Relaxed structures from a DFT study of these cases:
- tricarbonyl(2,3-dimethylbutadiene)ruthenium adsorbed on a full inhibitor layer of bis(dimethylamino)dimethylsilane (bound by SiMe2(NMe2)2 → SiC6H17N2* + ½ H2; 1.9 per nm²) on bare Ru(0001)
- the reaction Ru(dmbd)(CO)3 → Ru(dmbd)(CO)2* + CO* (Ru(dmbd)(CO)3 = tricarbonyl(2,3-dimethylbutadiene)ruthenium) at a full inhibitor layer of bis(dimethylamino)dimethylsilane (bound by SiMe2(NMe2)2 → SiC6H17N2* + ½ H2; 1.9 per nm²) on bare Ru(0001)
- the reaction Ru(dmbd)(CO)3 → C9H9O3Ru* + H* (by C-H scission; Ru(dmbd)(CO)3 = tricarbonyl(2,3-dimethylbutadiene)ruthenium) at a full inhibitor layer of bis(dimethylamino)dimethylsilane (bound by SiMe2(NMe2)2 → SiC6H17N2* + ½ H2; 1.9 per nm²) on bare Ru(0001)
- the reaction [C6H17N2Si]* + Ru(dmbd)(CO)3 → [C6H17N2Si]Ru(dmbd)(CO)2* + CO (Ru(dmbd)(CO)3 = tricarbonyl(2,3-dimethylbutadiene)ruthenium) at a full inhibitor layer of bis(dimethylamino)dimethylsilane (bound by SiMe2(NMe2)2 → SiC6H17N2* + ½ H2; 1.9 per nm²) on bare Ru(0001)
- tricarbonyl(2,3-dimethylbutadiene)ruthenium adsorbed on a full inhibitor layer of bis(dimethylamino)dimethylsilane (bound by SiMe2(NMe2)2 → SiC6H17N2* + ½ H2; 1.9 per nm²), less one molecule per cell, on bare Ru(0001)
- the reaction Ru(dmbd)(CO)3 → Ru(dmbd)(CO)2* + CO* (Ru(dmbd)(CO)3 = tricarbonyl(2,3-dimethylbutadiene)ruthenium) at a full inhibitor layer of bis(dimethylamino)dimethylsilane (bound by SiMe2(NMe2)2 → SiC6H17N2* + ½ H2; 1.9 per nm²), less one molecule per cell, on bare Ru(0001)

They can include metastable forms and reference structures, such as a clean host or a free molecule. Learned potentials proposed many of the starting structures, and made any amorphous part.

A slab (C27H61N6O3Ru101Si3), relaxed in r2SCAN+rVV10 with the first 50 atoms held:
201
Lattice="13.485 0 0 -6.7425 11.6784 0 0 0 30" pbc="T T F"
Ru 0 1.557 6
Ru 2.697 1.557 6
Ru 5.394 1.557 6
Ru 8.091 1.557 6
Ru 10.788 1.557 6
Ru -1.349 3.893 6
Ru 1.348 3.893 6
Ru 4.045 3.893 6
Ru 6.742 3.893 6
Ru 9.439 3.893 6
Ru -2.697 6.229 6
Ru 0 6.229 6
Ru 2.697 6.229 6
Ru 5.394 6.229 6
Ru 8.091 6.229 6
Ru -4.046 8.564 6
Ru -1.349 8.564 6
Ru 1.348 8.564 6
Ru 4.045 8.564 6
Ru 6.742 8.564 6
Ru -5.394 10.9 6
Ru -2.697 10.9 6
Ru 0 10.9 6
Ru 2.697 10.9 6
Ru 5.394 10.9 6
Ru 1.348 0.779 8.126
Ru 4.045 0.779 8.126
Ru 6.742 0.779 8.126
Ru 9.439 0.779 8.126
Ru 12.136 0.779 8.126
Ru 0 3.114 8.126
Ru 2.697 3.114 8.126
Ru 5.394 3.114 8.126
Ru 8.091 3.114 8.126
Ru 10.788 3.114 8.126
Ru -1.349 5.45 8.126
Ru 1.348 5.45 8.126
Ru 4.045 5.45 8.126
Ru 6.742 5.45 8.126
Ru 9.439 5.45 8.126
Ru -2.697 7.786 8.126
Ru 0 7.786 8.126
Ru 2.697 7.786 8.126
Ru 5.394 7.786 8.126
Ru 8.091 7.786 8.126
Ru -4.046 10.121 8.126
Ru -1.349 10.121 8.126
Ru 1.348 10.121 8.126
Ru 4.045 10.121 8.126
Ru 6.742 10.121 8.126
Ru 2.691 1.556 10.248
Ru 5.394 1.56 10.249
Ru 8.086 1.554 10.24
Ru 2.706 6.221 10.249
Ru 8.086 6.225 10.249
Ru -1.349 8.584 10.213
Ru -5.399 10.907 10.238
Ru 2.697 10.899 10.244
Ru 5.393 10.903 10.247
Ru -0.009 1.562 10.272
Ru 10.8 1.558 10.252
Ru -1.342 3.88 10.253
Ru 1.346 3.887 10.26
Ru 4.059 3.89 10.259
Ru 6.731 3.899 10.272
Ru 9.444 3.89 10.252
Ru -2.702 6.226 10.252
Ru 0.003 6.232 10.255
Ru 5.399 6.219 10.252
Ru -4.049 8.564 10.252
Ru 1.347 8.561 10.261
Ru 4.043 8.565 10.258
Ru 6.742 8.568 10.251
Ru -2.683 10.901 10.254
Ru -0.013 10.895 10.253
Ru 4.042 0.747 12.29
Ru 6.745 0.731 12.288
Ru 1.391 0.771 12.285
Ru 9.395 0.763 12.266
Ru 2.684 3.09 12.274
Ru 8.101 3.103 12.266
Ru 10.74 3.121 12.346
Ru -1.355 5.441 12.277
Ru 1.354 5.474 12.275
Ru 9.442 5.468 12.28
Ru -2.713 7.787 12.318
Ru 0.001 7.788 12.327
Ru 2.682 7.797 12.296
Ru 5.383 7.824 12.275
Ru 8.113 7.819 12.278
Ru -4.09 10.147 12.288
Ru 1.383 10.133 12.303
Ru 4.026 10.084 12.287
Ru 6.761 10.099 12.285
Ru 12.131 0.739 12.37
Ru 0.022 3.131 12.405
Ru 5.409 3.085 12.377
Ru 4.018 5.461 12.35
Ru 6.775 5.485 12.38
Ru -1.349 10.118 12.417
C -1.412 8.651 13.98
H -2.354 7.943 14.112
H -0.52 7.892 14.132
C 10.45 3.096 14.481
C 3.855 5.545 14.497
N 12.06 0.608 14.635
N 5.493 3.045 14.648
H -1.281 5.092 14.577
H 5.65 7.547 14.572
H 9.933 0.427 14.749
H 3.415 2.729 14.704
H 7.58 2.681 14.714
N -0.133 3.295 14.721
N 6.784 5.728 14.654
H 7.417 7.743 14.675
H 4.08 10.575 14.682
H 0.656 0.197 14.801
H 4.395 1.263 14.835
H 6.559 1.256 14.843
H 9.559 2.547 14.797
H 0.468 5.319 14.804
H 8.862 5.966 14.84
H 3.771 6.582 14.843
H -3.694 10.305 14.832
H 6.347 10.466 14.834
H 10.36 4.112 14.876
H 2.952 5.041 14.851
C 6.565 7.141 15.023
H 1.442 1.936 15.11
C 4.314 2.312 15.146
H 8.297 4.321 15.138
C -0.39 4.702 15.093
H 1.744 10.041 15.092
C 4.094 11.593 15.094
C 6.658 2.303 15.154
Si 11.925 2.314 15.178
H 1.854 3.643 15.234
Si 5.354 4.768 15.17
C 6.446 11.505 15.18
C 8.061 5.364 15.293
C 1.085 2.905 15.448
H 0.555 11.18 15.742
H 1.632 7.667 15.811
Si -1.338 9.106 15.817
H 2.845 0.024 15.89
C -3.542 10.664 15.858
C 1.145 10.296 15.984
H 6.489 7.252 16.114
H 4.249 2.344 16.244
H -0.545 4.808 16.177
N -2.142 10.59 16.229
H 4.076 11.514 16.191
H 6.722 2.341 16.252
O 4.209 8.7 16.347
H 6.439 11.506 16.279
H 8.034 5.576 16.372
H -1.881 6.704 16.383
N 0.282 9.205 16.383
H 0.922 2.892 16.535
H -3.272 7.762 16.527
H -4.191 10.074 16.53
C -2.195 7.695 16.718
C 1.035 8.001 16.675
H 1.842 10.549 16.798
H 0.369 7.189 16.968
C 11.892 2.249 17.067
C 5.402 4.753 17.058
H 10.94 1.826 17.398
H 5.374 5.784 17.425
C 4.647 8.825 17.397
H -0.794 1.66 17.522
H -1.539 3.256 17.487
H 4.513 4.261 17.46
H 6.279 4.269 17.497
H 1.729 8.18 17.507
H 4.51 0.489 17.61
C -1.93 11.115 17.569
H -2.041 7.757 17.799
H -0.877 11.046 17.845
H 7.555 10.138 17.944
H 7.741 8.172 18.011
H -2.52 10.577 18.332
C 6.961 10.468 18.787
H 6.722 11.526 18.769
H 7.147 6.708 18.913
C 7.201 7.791 18.871
Ru 5.371 8.989 19.159
C 4.153 10.319 19.793
C 4.397 7.538 19.934
C 7.294 8.474 20.134
C 7.172 9.892 20.089
O 3.456 11.152 20.158
O 3.848 6.644 20.395
H 13.426 0.012 21.141
H 7.097 6.689 21.296
C 7.212 10.753 21.315
C 7.452 7.712 21.416
H -5.233 11.004 21.547
H 8.511 7.66 21.685
H 6.92 8.167 22.249
H 6.782 10.271 22.191

A slab (C27H61N6O3Ru101Si3), relaxed in r2SCAN+rVV10 with the first 50 atoms held:
201
Lattice="13.485 0 0 -6.7425 11.6784 0 0 0 30" pbc="T T F"
Ru 0 1.557 6
Ru 2.697 1.557 6
Ru 5.394 1.557 6
Ru 8.091 1.557 6
Ru 10.788 1.557 6
Ru -1.349 3.893 6
Ru 1.348 3.893 6
Ru 4.045 3.893 6
Ru 6.742 3.893 6
Ru 9.439 3.893 6
Ru -2.697 6.229 6
Ru 0 6.229 6
Ru 2.697 6.229 6
Ru 5.394 6.229 6
Ru 8.091 6.229 6
Ru -4.046 8.564 6
Ru -1.349 8.564 6
Ru 1.348 8.564 6
Ru 4.045 8.564 6
Ru 6.742 8.564 6
Ru -5.394 10.9 6
Ru -2.697 10.9 6
Ru 0 10.9 6
Ru 2.697 10.9 6
Ru 5.394 10.9 6
Ru 1.348 0.779 8.126
Ru 4.045 0.779 8.126
Ru 6.742 0.779 8.126
Ru 9.439 0.779 8.126
Ru 12.136 0.779 8.126
Ru 0 3.114 8.126
Ru 2.697 3.114 8.126
Ru 5.394 3.114 8.126
Ru 8.091 3.114 8.126
Ru 10.788 3.114 8.126
Ru -1.349 5.45 8.126
Ru 1.348 5.45 8.126
Ru 4.045 5.45 8.126
Ru 6.742 5.45 8.126
Ru 9.439 5.45 8.126
Ru -2.697 7.786 8.126
Ru 0 7.786 8.126
Ru 2.697 7.786 8.126
Ru 5.394 7.786 8.126
Ru 8.091 7.786 8.126
Ru -4.046 10.121 8.126
Ru -1.349 10.121 8.126
Ru 1.348 10.121 8.126
Ru 4.045 10.121 8.126
Ru 6.742 10.121 8.126
Ru 2.693 1.556 10.247
Ru 8.088 1.554 10.24
Ru 8.086 6.225 10.25
Ru -1.35 8.583 10.213
Ru -5.399 10.907 10.239
Ru 2.698 10.9 10.243
Ru 5.392 10.903 10.246
Ru -0.009 1.561 10.269
Ru 5.394 1.561 10.25
Ru 10.801 1.559 10.253
Ru -1.345 3.88 10.254
Ru 1.346 3.889 10.256
Ru 4.058 3.892 10.263
Ru 6.728 3.901 10.272
Ru 9.443 3.891 10.256
Ru -2.702 6.226 10.253
Ru 0.002 6.232 10.254
Ru 2.706 6.221 10.25
Ru 5.398 6.219 10.254
Ru -4.049 8.564 10.251
Ru 1.347 8.561 10.26
Ru 4.042 8.565 10.259
Ru 6.742 8.568 10.251
Ru -2.682 10.902 10.253
Ru -0.013 10.895 10.25
Ru 6.743 0.725 12.284
Ru 1.391 0.769 12.282
Ru 4.042 0.757 12.292
Ru 9.398 0.764 12.267
Ru 2.69 3.087 12.274
Ru 8.1 3.106 12.265
Ru -1.355 5.443 12.275
Ru 1.353 5.475 12.273
Ru 9.443 5.469 12.282
Ru -2.713 7.788 12.32
Ru -0.002 7.789 12.324
Ru 2.683 7.798 12.297
Ru 5.381 7.825 12.277
Ru 8.114 7.821 12.277
Ru -4.09 10.147 12.288
Ru 1.383 10.133 12.301
Ru 4.024 10.083 12.287
Ru 6.761 10.101 12.285
Ru 12.133 0.738 12.372
Ru 0.023 3.129 12.39
Ru 5.405 3.085 12.382
Ru 10.745 3.125 12.358
Ru 4.017 5.458 12.358
Ru 6.774 5.494 12.383
Ru -1.345 10.117 12.414
C -1.411 8.659 13.986
H -0.532 7.885 14.126
H -2.364 7.968 14.12
H 7.697 2.871 14.534
C 10.517 3.137 14.508
C 3.861 5.5 14.512
N 12.048 0.604 14.635
H -1.148 5.093 14.624
H 5.556 7.538 14.567
H 9.914 0.491 14.691
N 5.59 3.044 14.653
N -0.06 3.258 14.681
N 6.774 5.768 14.657
H 7.312 7.812 14.684
H -3.493 10.604 14.688
H 4.012 10.608 14.708
H 6.83 1.356 14.773
H 0.612 5.261 14.768
H 6.263 10.423 14.836
H 0.623 0.115 14.86
H 4.639 1.184 14.879
H 9.621 2.616 14.853
H 10.459 4.161 14.889
H 2.976 4.97 14.871
H 8.83 6.144 14.881
H 3.749 6.529 14.874
H 1.462 1.819 14.993
H 3.557 2.579 14.958
H 1.972 3.498 15.006
C 6.486 7.173 15.025
C 6.854 2.415 15.058
H 8.385 4.456 15.112
C -0.25 4.665 15.09
H 1.594 10.401 15.101
C 4.048 11.641 15.083
Si 11.984 2.316 15.179
Si 5.381 4.758 15.18
C 6.389 11.453 15.2
C 4.53 2.208 15.253
C 1.185 2.817 15.324
C 8.069 5.472 15.301
H 1.748 7.922 15.5
Si -1.3 9.087 15.827
C -3.486 10.707 15.781
H 2.891 0.037 16.014
H 7.022 2.485 16.144
H 6.395 7.28 16.115
C 1.08 10.454 16.077
H 0.413 11.316 16.056
H -0.343 4.753 16.183
H -4.216 9.99 16.195
H 3.993 11.603 16.179
H 4.614 2.187 16.35
N -2.146 10.527 16.299
H 6.344 11.442 16.297
H 1.115 2.854 16.421
H 8.013 5.638 16.385
H -1.709 6.653 16.373
C 1.182 8.08 16.434
N 0.326 9.251 16.357
H 0.591 7.183 16.629
H -3.149 7.638 16.563
C -2.066 7.622 16.726
H 1.84 10.613 16.854
O 4.423 8.982 16.959
C 12.024 2.256 17.067
C 5.438 4.734 17.067
H 1.906 8.191 17.249
H 11.108 1.793 17.442
H 5.478 5.758 17.45
H 8.156 8.639 17.432
H -0.618 1.705 17.49
H -1.435 3.268 17.479
H 6.282 4.19 17.499
H 4.521 4.292 17.466
C -2.067 10.88 17.709
H 4.396 0.253 17.847
H -1.891 7.68 17.805
H -5.685 10.568 17.766
C 5.088 8.978 17.892
H -1.05 10.739 18.078
H 8.065 7.012 18.237
H -2.748 10.278 18.335
C 7.993 8.088 18.351
C -5.996 10.699 18.795
H 0.409 0.024 19.032
Ru 6.267 8.967 19.395
C 8.451 8.621 19.605
C -5.302 10 19.841
C 5.74 7.3 20.171
H 8.858 6.697 20.448
H -3.271 7.819 20.484
O 5.462 6.287 20.63
C -4.356 7.74 20.61
C 5.21 10.001 20.606
H -3.901 11.064 21.038
C -4.928 10.693 21.116
O 4.607 10.656 21.328
H -5.574 11.554 21.285
H -4.593 8.004 21.639
H -4.982 10.043 21.988

A slab (C18H51N6Ru100Si3), relaxed in r2SCAN+rVV10 with the first 50 atoms held:
178
Lattice="13.485 0 0 -6.7425 11.6784 0 0 0 25" pbc="T T F"
Ru 0 1.557 6
Ru 2.697 1.557 6
Ru 5.394 1.557 6
Ru 8.091 1.557 6
Ru 10.788 1.557 6
Ru -1.349 3.893 6
Ru 1.348 3.893 6
Ru 4.045 3.893 6
Ru 6.742 3.893 6
Ru 9.439 3.893 6
Ru -2.697 6.229 6
Ru 0 6.229 6
Ru 2.697 6.229 6
Ru 5.394 6.229 6
Ru 8.091 6.229 6
Ru -4.046 8.564 6
Ru -1.349 8.564 6
Ru 1.348 8.564 6
Ru 4.045 8.564 6
Ru 6.742 8.564 6
Ru -5.394 10.9 6
Ru -2.697 10.9 6
Ru 0 10.9 6
Ru 2.697 10.9 6
Ru 5.394 10.9 6
Ru 1.348 0.779 8.126
Ru 4.045 0.779 8.126
Ru 6.742 0.779 8.126
Ru 9.439 0.779 8.126
Ru 12.136 0.779 8.126
Ru 0 3.114 8.126
Ru 2.697 3.114 8.126
Ru 5.394 3.114 8.126
Ru 8.091 3.114 8.126
Ru 10.788 3.114 8.126
Ru -1.349 5.45 8.126
Ru 1.348 5.45 8.126
Ru 4.045 5.45 8.126
Ru 6.742 5.45 8.126
Ru 9.439 5.45 8.126
Ru -2.697 7.786 8.126
Ru 0 7.786 8.126
Ru 2.697 7.786 8.126
Ru 5.394 7.786 8.126
Ru 8.091 7.786 8.126
Ru -4.046 10.121 8.126
Ru -1.349 10.121 8.126
Ru 1.348 10.121 8.126
Ru 4.045 10.121 8.126
Ru 6.742 10.121 8.126
Ru 2.694 1.546 10.249
Ru 5.397 1.557 10.249
Ru 8.091 1.56 10.243
Ru -1.362 3.885 10.211
Ru 1.349 3.894 10.232
Ru 4.058 3.892 10.242
Ru 2.7 6.23 10.243
Ru 5.398 6.226 10.244
Ru -1.347 8.574 10.244
Ru 1.345 8.562 10.249
Ru 6.74 8.56 10.249
Ru -2.692 10.903 10.233
Ru -0.007 1.547 10.26
Ru 10.793 1.553 10.265
Ru 6.733 3.897 10.278
Ru 9.434 3.891 10.255
Ru -2.704 6.222 10.257
Ru -0.012 6.229 10.262
Ru 8.08 6.216 10.273
Ru -4.035 8.576 10.256
Ru 4.043 8.573 10.258
Ru -5.38 10.896 10.257
Ru -0.002 10.896 10.253
Ru 2.701 10.902 10.254
Ru 5.392 10.904 10.281
Ru 2.678 3.084 12.25
Ru 4.036 0.737 12.285
Ru 6.765 0.739 12.283
Ru 1.372 0.791 12.294
Ru 9.41 0.779 12.295
Ru 0.013 3.131 12.286
Ru 8.131 3.109 12.291
Ru -1.372 5.44 12.321
Ru 3.974 5.438 12.306
Ru 9.42 5.437 12.297
Ru 1.342 5.498 12.283
Ru -2.652 7.768 12.291
Ru 0.011 7.795 12.296
Ru 2.669 7.815 12.292
Ru 5.356 7.803 12.289
Ru 8.141 7.784 12.291
Ru -1.338 10.121 12.301
Ru 1.346 10.118 12.309
Ru 4.013 10.115 12.308
Ru 6.75 10.106 12.298
Ru 12.14 0.769 12.408
Ru 5.371 3.067 12.358
Ru 10.796 3.121 12.357
Ru 6.712 5.459 12.399
Ru -4.056 10.095 12.39
C -1.401 3.697 14.004
H -0.25 3.481 14.093
C -5.004 9.32 14.148
H 8.36 8.172 14.167
H 7.427 9.702 14.296
H -1.455 4.744 14.398
C 3.409 5.215 14.378
H 4.911 7.286 14.377
H -2.492 7.917 14.516
N 5.292 2.926 14.603
H 2.601 4.492 14.575
H 0.765 0.009 14.696
N 12.32 0.902 14.735
H 4.289 1.055 14.654
H 7.402 2.872 14.667
N 6.318 5.703 14.699
H 6.617 1.299 14.788
H 0.774 1.769 14.792
H 3.221 2.458 14.813
H 3.081 6.159 14.828
H 6.577 7.797 14.8
H 9.292 1.696 14.957
C 5.803 7.062 14.992
H -1.822 10.155 14.971
H 5.379 10.495 15.013
H 3.857 11.379 15.033
C 0.258 0.871 15.14
C 4.197 2.059 15.092
C 6.549 2.349 15.104
Si 4.96 4.607 15.129
H -2.925 6.286 15.089
H 8.041 4.599 15.243
Si 11.605 2.479 15.319
H 8.236 6.346 15.286
C 4.899 11.419 15.35
C -2.632 7.296 15.418
C 7.547 5.529 15.504
C 9.833 2.174 15.778
H 0.214 4.402 15.907
H -1.636 7.231 15.883
Si -4.379 9.402 15.948
H 9.361 3.136 15.987
H 5.488 7.164 16.041
C -1.926 10.491 16.01
H -1.338 11.408 16.113
H 0.361 0.813 16.232
H 4.248 1.952 16.183
H 6.612 2.387 16.201
N -3.615 7.883 16.292
N -3.328 10.747 16.326
H 4.95 11.462 16.448
H 7.324 5.545 16.58
H 9.73 1.551 16.67
H -1.474 9.728 16.664
N -1.082 2.982 16.781
C 0.109 3.808 16.815
H 1.028 3.209 16.938
H 7.018 10.382 16.888
C 4.869 4.557 17.014
H 7.007 8.627 16.991
C 7.636 9.511 17.104
H 3.889 4.177 17.311
H 4.956 5.559 17.441
H 9.669 6.138 17.45
H 5.626 3.934 17.495
C -3.643 7.217 17.577
C -3.457 11.344 17.647
H 3.946 0.536 17.725
H 0.061 4.505 17.661
H 2.265 0.009 17.823
H 11.319 1.687 18.041
C -1.274 2.31 18.051
H -2.689 7.328 18.115
H 9.048 7.61 18.211
H 7.934 9.575 18.153
H -0.416 1.666 18.309
H -3.178 10.66 18.468
H -1.382 3.04 18.864

A slab (C27H61N6O3Ru101Si3), relaxed in r2SCAN+rVV10 with the first 50 atoms held:
201
Lattice="13.485 0 0 -6.7425 11.6784 0 0 0 30" pbc="T T F"
Ru 0 1.557 6
Ru 2.697 1.557 6
Ru 5.394 1.557 6
Ru 8.091 1.557 6
Ru 10.788 1.557 6
Ru -1.349 3.893 6
Ru 1.348 3.893 6
Ru 4.045 3.893 6
Ru 6.742 3.893 6
Ru 9.439 3.893 6
Ru -2.697 6.229 6
Ru 0 6.229 6
Ru 2.697 6.229 6
Ru 5.394 6.229 6
Ru 8.091 6.229 6
Ru -4.046 8.564 6
Ru -1.349 8.564 6
Ru 1.348 8.564 6
Ru 4.045 8.564 6
Ru 6.742 8.564 6
Ru -5.394 10.9 6
Ru -2.697 10.9 6
Ru 0 10.9 6
Ru 2.697 10.9 6
Ru 5.394 10.9 6
Ru 1.348 0.779 8.126
Ru 4.045 0.779 8.126
Ru 6.742 0.779 8.126
Ru 9.439 0.779 8.126
Ru 12.136 0.779 8.126
Ru 0 3.114 8.126
Ru 2.697 3.114 8.126
Ru 5.394 3.114 8.126
Ru 8.091 3.114 8.126
Ru 10.788 3.114 8.126
Ru -1.349 5.45 8.126
Ru 1.348 5.45 8.126
Ru 4.045 5.45 8.126
Ru 6.742 5.45 8.126
Ru 9.439 5.45 8.126
Ru -2.697 7.786 8.126
Ru 0 7.786 8.126
Ru 2.697 7.786 8.126
Ru 5.394 7.786 8.126
Ru 8.091 7.786 8.126
Ru -4.046 10.121 8.126
Ru -1.349 10.121 8.126
Ru 1.348 10.121 8.126
Ru 4.045 10.121 8.126
Ru 6.742 10.121 8.126
Ru -0.014 1.549 10.247
Ru 2.699 1.551 10.239
Ru 5.39 1.553 10.241
Ru 8.091 1.561 10.246
Ru -1.361 3.896 10.217
Ru 1.349 3.891 10.231
Ru 4.062 3.89 10.238
Ru 9.446 3.901 10.231
Ru 2.703 6.233 10.244
Ru -1.334 8.557 10.24
Ru 1.348 8.551 10.215
Ru -2.71 10.895 10.234
Ru -0.008 10.9 10.236
Ru 2.696 10.891 10.248
Ru 10.785 1.553 10.276
Ru 6.73 3.898 10.266
Ru -2.696 6.235 10.263
Ru -0.004 6.248 10.256
Ru 5.407 6.221 10.272
Ru 8.081 6.223 10.269
Ru -4.043 8.578 10.264
Ru 4.041 8.578 10.253
Ru 6.744 8.557 10.253
Ru -5.386 10.896 10.269
Ru 5.377 10.9 10.298
Ru 6.719 0.776 12.249
Ru 2.686 3.119 12.24
Ru 4.019 0.738 12.254
Ru 1.35 0.8 12.288
Ru 9.42 0.812 12.328
Ru -0.003 3.14 12.256
Ru 8.12 3.114 12.259
Ru 10.82 3.142 12.337
Ru 1.42 5.43 12.317
Ru 4.036 5.41 12.316
Ru 9.449 5.46 12.275
Ru -2.701 7.78 12.295
Ru 5.417 7.788 12.314
Ru 8.136 7.77 12.297
Ru -1.362 10.118 12.295
Ru 6.757 10.108 12.283
Ru 12.156 0.804 12.377
Ru 5.374 3.029 12.355
Ru -1.396 5.443 12.385
Ru 6.761 5.408 12.391
Ru 2.694 7.781 12.353
Ru 0.045 7.855 12.421
Ru -4.101 10.107 12.393
Ru 4.02 10.139 12.412
Ru 1.271 10.154 12.373
C 0.059 6.299 13.651
C 3.907 8.648 13.871
C -1.445 3.717 14.029
H -0.276 3.714 14.037
H -2.056 10.218 14.099
C 1.869 10.946 14.08
H 1.035 0.152 14.258
H 1.001 1.961 14.336
H -2.871 7.604 14.329
H 8.313 8.321 14.277
C -5.044 9.444 14.284
H 8.15 3.395 14.39
H -1.642 4.729 14.445
C 3.913 5.287 14.445
O 4.981 8.234 14.399
H 7.39 9.79 14.432
O 8.839 0.408 14.494
H 3.738 1.111 14.521
H 6.086 0.769 14.638
N 12.611 1.024 14.633
N 5.186 2.667 14.615
H 3.057 2.759 14.556
N 6.852 5.076 14.674
Ru 2.104 9.078 14.702
C 0.591 1.038 14.764
H 2.944 4.91 14.79
H 8.942 4.91 14.828
O 0.272 5.984 14.807
H 3.976 6.321 14.773
C 3.858 2.123 14.949
C 8.047 4.3 15.009
H 5.836 10.621 15.047
H 4.285 11.426 15.013
H 7.173 2.058 15.119
H 7.901 6.81 15.142
H -0.649 9.691 15.126
C 6.152 1.717 15.192
Si 5.28 4.359 15.169
H -1.311 7.549 15.188
C -1.684 10.039 15.166
H 6.147 6.977 15.334
C -2.364 7.77 15.327
C 5.313 11.536 15.324
Si 11.942 2.528 15.428
H 9.524 2.154 15.45
C 6.993 6.312 15.471
H 1.069 3.767 15.584
H -1.736 11.024 15.619
H 0.939 0.974 15.793
N -2.547 9.109 15.826
H 3.727 2.025 16.036
H 2.176 6.434 15.973
H -2.802 7.02 15.99
Si -4.228 9.539 16.011
H 8.04 3.987 16.062
H 5.913 1.518 16.246
C 10.281 2.306 16.209
C 2.458 7.448 16.209
C 3.022 10.03 16.419
H 3.166 11.098 16.392
H 5.356 11.653 16.416
H 7.107 6.061 16.531
H 3.495 7.591 16.493
C 0.814 3.56 16.622
N -0.506 2.971 16.748
H 3.904 9.459 16.696
H 10.065 3.224 16.762
C 1.434 8.261 16.758
C 1.723 9.646 16.845
H 10.221 1.472 16.909
H -0.052 6.72 16.877
N -4.316 11.052 16.892
H 0.916 11.622 16.893
H 1.587 2.901 17.049
C 5.262 4.288 17.053
H 8.904 7.265 17.067
H 7.082 10.761 17.059
H 0.865 4.519 17.152
H -0.696 8.339 17.22
C 8.584 8.289 17.243
C 0.172 7.687 17.318
H 7.493 8.288 17.297
H -0.26 10.37 17.347
H -2.27 11.442 17.299
H 4.429 3.661 17.385
C 0.784 10.668 17.408
H 6.174 3.886 17.502
H 5.09 5.282 17.472
C -5.575 11.191 17.62
H 0.936 0.569 17.8
C -3.24 11.447 17.788
H 3.318 0.789 18.15
C -0.877 2.875 18.147
H -4.522 8.584 18.226
H 11.669 2.345 18.283
H 0.343 7.539 18.392
H 1.019 10.833 18.466
H -0.975 3.872 18.602
H -5.539 10.688 18.598
H -0.106 2.338 18.718
H -3.169 10.797 18.676
